Relaxed structures from a DFT study of interstitial C next to interstitial C in C (Fd-3m)

They can include metastable forms and reference structures, such as a clean host or a free molecule. Learned potentials proposed many of the starting structures, and made any amorphous part.

A periodic cell (C258, charge -1, net moment 1 μB), relaxed in r2SCAN:
258
Lattice="-7.1201 7.1201 7.1201 7.1201 -7.1201 7.1201 7.1201 7.1201 -7.1201" pbc="T T T"
C 7.118 5.352 -5.346
C 6.231 4.465 -4.459
C 6.225 8.001 -4.462
C 7.124 3.588 -3.585
C 5.341 5.346 -3.56
C 5.331 8.879 -3.581
C 3.57 3.554 -3.548
C 3.561 7.114 -3.543
C 2.684 2.661 -2.655
C 6.24 2.702 -2.694
C 4.459 4.454 -2.661
C 8.026 4.495 -2.707
C 6.232 6.237 -2.672
C 4.449 8.001 -2.669
C 2.693 6.219 -2.624
C 7.202 1.921 -1.85
C 1.79 3.541 -1.753
C 5.354 3.573 -1.78
C 8.949 3.653 -1.843
C 3.578 5.339 -1.755
C 7.128 5.356 -1.788
C 5.343 7.121 -1.777
C 3.556 8.889 -1.777
C 1.789 7.115 -1.746
C 8.101 2.82 -1.004
C 0.898 2.658 -0.878
C 4.481 2.683 -0.872
C 2.68 4.446 -0.872
C 6.243 4.464 -0.886
C 0.894 6.224 -0.866
C 4.461 6.23 -0.877
C 2.673 8.006 -0.874
C 0.874 9.783 -0.874
C 4.446 9.775 -0.903
C 2.622 11.529 -0.908
C 6.638 1.269 -0.681
C 8.933 1.854 -0.198
C 10.662 0.019 -0.009
C 7.838 0.974 0.035
C 1.788 1.771 0.003
C 12.456 1.775 -0.007
C 0.002 3.549 0.006
C 3.572 3.563 0.01
C 7.157 3.598 0.003
C 10.676 3.559 -0.015
C 1.786 5.335 0.012
C 5.349 5.347 0.006
C -0.001 7.116 0.015
C 3.567 7.121 0.009
C 1.776 8.897 0.01
C -0.007 10.685 0.011
C 3.545 10.664 -0.011
C 1.771 12.454 -0.005
C 5.39 1.906 0.081
C 9.756 -0.876 0.899
C 13.344 -0.884 0.888
C 0.894 0.886 0.885
C 4.501 0.899 0.908
C 11.555 0.886 0.881
C 2.682 2.665 0.893
C 9.758 2.653 0.858
C 0.894 4.442 0.892
C 4.458 4.459 0.904
C 8.015 4.465 0.891
C -0.893 6.224 0.894
C 2.675 6.23 0.896
C 6.235 6.237 0.889
C 0.889 8.009 0.897
C 4.457 8.014 0.889
C -0.895 9.795 0.899
C 2.669 9.788 0.886
C 0.887 11.576 0.89
C 6.24 2.727 0.981
C 6.58 -0.553 1.317
C 7.652 0.547 1.311
C 3.579 -1.763 1.768
C 10.669 -1.773 1.786
C 1.785 0.005 1.773
C 12.452 -0.001 1.774
C 0 1.769 1.77
C 3.572 1.783 1.79
C 10.648 1.759 1.761
C 8.877 3.539 1.77
C 1.786 3.552 1.777
C 5.346 3.598 1.828
C -0.002 5.329 1.774
C 3.567 5.344 1.781
C 7.117 5.351 1.782
C 1.782 7.121 1.78
C 5.35 7.126 1.775
C -0.001 8.904 1.782
C 3.569 8.907 1.772
C -1.784 10.686 1.786
C 1.786 10.69 1.772
C 7.19 -1.768 1.918
C 8.877 -0.065 1.912
C 5.356 0.081 1.95
C 7.042 1.775 1.968
C 11.548 2.644 2.645
C -0.899 4.413 2.637
C 2.685 -2.652 2.655
C 6.241 -2.66 2.698
C 9.796 -2.675 2.692
C 0.895 -0.875 2.658
C 4.459 -0.876 2.704
C 11.564 -0.889 2.673
C 2.676 0.893 2.673
C 9.772 0.877 2.695
C 0.892 2.655 2.657
C 4.444 2.688 2.705
C 7.997 2.663 2.716
C 2.672 4.45 2.665
C 9.769 4.429 2.653
C 6.228 4.473 2.698
C 0.889 6.226 2.665
C 4.463 6.238 2.662
C 7.996 6.232 2.661
C -0.892 8.007 2.668
C 2.682 8.017 2.657
C -2.669 9.786 2.678
C 0.896 9.801 2.659
C 8.079 -0.959 2.838
C 6.156 0.967 2.867
C 1.787 -1.751 3.538
C 0 3.533 3.531
C 10.659 3.527 3.534
C -1.792 5.285 3.505
C 1.787 5.334 3.54
C 8.867 5.33 3.536
C 3.582 7.123 3.534
C 1.793 8.909 3.538
C 7.127 -3.565 3.581
C 5.346 -1.775 3.587
C 0 0.004 3.554
C 3.554 0.01 3.582
C 1.781 1.779 3.559
C 8.893 1.772 3.591
C 3.553 3.57 3.573
C 7.108 3.572 3.592
C 5.342 5.355 3.573
C -0.013 7.116 3.551
C -1.775 8.891 3.563
C 8.938 -1.817 3.654
C 7.119 -0.001 3.671
C 5.295 1.825 3.671
C 0.89 0.892 4.448
C -0.897 2.641 4.416
C -2.701 4.4 4.401
C 0.892 4.424 4.415
C -0.913 6.153 4.371
C 2.695 6.234 4.408
C -2.686 7.982 4.433
C 0.904 8.024 4.429
C 4.474 8.02 4.421
C 2.696 9.815 4.416
C 6.238 -4.451 4.454
C 4.459 -2.662 4.455
C 8.024 -2.695 4.496
C 2.671 -0.874 4.454
C 6.228 -0.894 4.504
C 4.423 0.904 4.503
C 8.011 0.89 4.505
C 2.665 2.671 4.46
C 6.214 2.697 4.506
C 9.778 2.653 4.456
C 7.992 4.449 4.459
C 4.449 4.461 4.463
C 6.228 6.239 4.457
C -1.939 6.917 5.207
C 7.123 -5.343 5.344
C 5.347 -3.558 5.343
C 3.574 -1.759 5.344
C 1.778 0.008 5.344
C -0.003 1.778 5.333
C -1.789 3.511 5.286
C 8.869 3.535 5.345
C 1.779 3.557 5.338
C -3.677 5.255 5.262
C 0.027 5.303 5.286
C 3.56 5.346 5.338
C 7.113 5.346 5.348
C 1.819 7.104 5.287
C 5.341 7.127 5.338
C 3.601 8.909 5.291
C 7.124 -1.792 5.374
C 5.332 0.004 5.376
C 3.542 1.785 5.37
C 7.11 1.784 5.378
C 5.334 3.579 5.371
C -3.538 8.883 5.354
C -0.908 4.386 6.148
C -2.847 6.083 6.09
C 1.007 6.158 6.115
C 2.725 8.032 6.145
C 4.458 -4.449 6.216
C 6.233 -2.677 6.244
C 2.692 -2.635 6.214
C 0.892 -0.88 6.229
C 4.45 -0.882 6.245
C -0.888 0.892 6.228
C 2.659 0.898 6.245
C 0.886 2.678 6.23
C 2.677 4.443 6.237
C 6.221 4.463 6.247
C 4.44 6.237 6.232
C 8.005 6.23 6.23
C -4.443 8 6.23
C 6.229 8.009 6.229
C 6.225 0.891 6.255
C 4.445 2.674 6.252
C -1.134 7.222 6.285
C -1.906 5.233 6.93
C 1.787 -1.766 7.117
C 5.337 -1.785 7.126
C 0.001 0.006 7.118
C 3.554 0.005 7.13
C -1.778 1.782 7.116
C 1.772 1.787 7.127
C 5.336 1.782 7.136
C -0.016 3.573 7.114
C 3.56 3.56 7.128
C 1.775 5.353 7.1
C 5.332 5.35 7.127
C -3.562 7.088 7.093
C -1.075 6.331 7.205
C 6.226 -4.465 8.001
C 4.442 -2.682 8
C 2.665 -0.886 8.008
C 0.886 0.897 8.009
C 4.445 0.892 8.018
C -0.887 2.68 8.005
C 2.665 2.677 8.017
C -2.672 4.45 7.984
C 0.88 4.482 8.019
C 4.442 4.456 8.018
C -4.445 6.231 8.003
C 5.33 -3.585 8.879
C 3.546 -1.793 8.887
C 1.771 0.003 8.896
C 5.333 -0.006 8.899
C 0.004 1.787 8.899
C 3.555 1.782 8.905
C -1.766 3.579 8.888
C 1.776 3.57 8.906
C 4.437 -0.909 9.77
C -0.881 0.898 9.783
C 2.659 0.887 9.783
C -2.655 2.686 9.776
C 0.893 2.675 9.796
C -0.002 0.005 10.679
C 3.535 -0.013 10.655
C -1.763 1.787 10.665
C 1.784 1.779 10.686
C -3.542 3.576 10.661
C 2.621 -0.916 11.529
C 0.889 0.89 11.571
C 1.772 -0.008 12.451
C -0.002 0.001 14.238
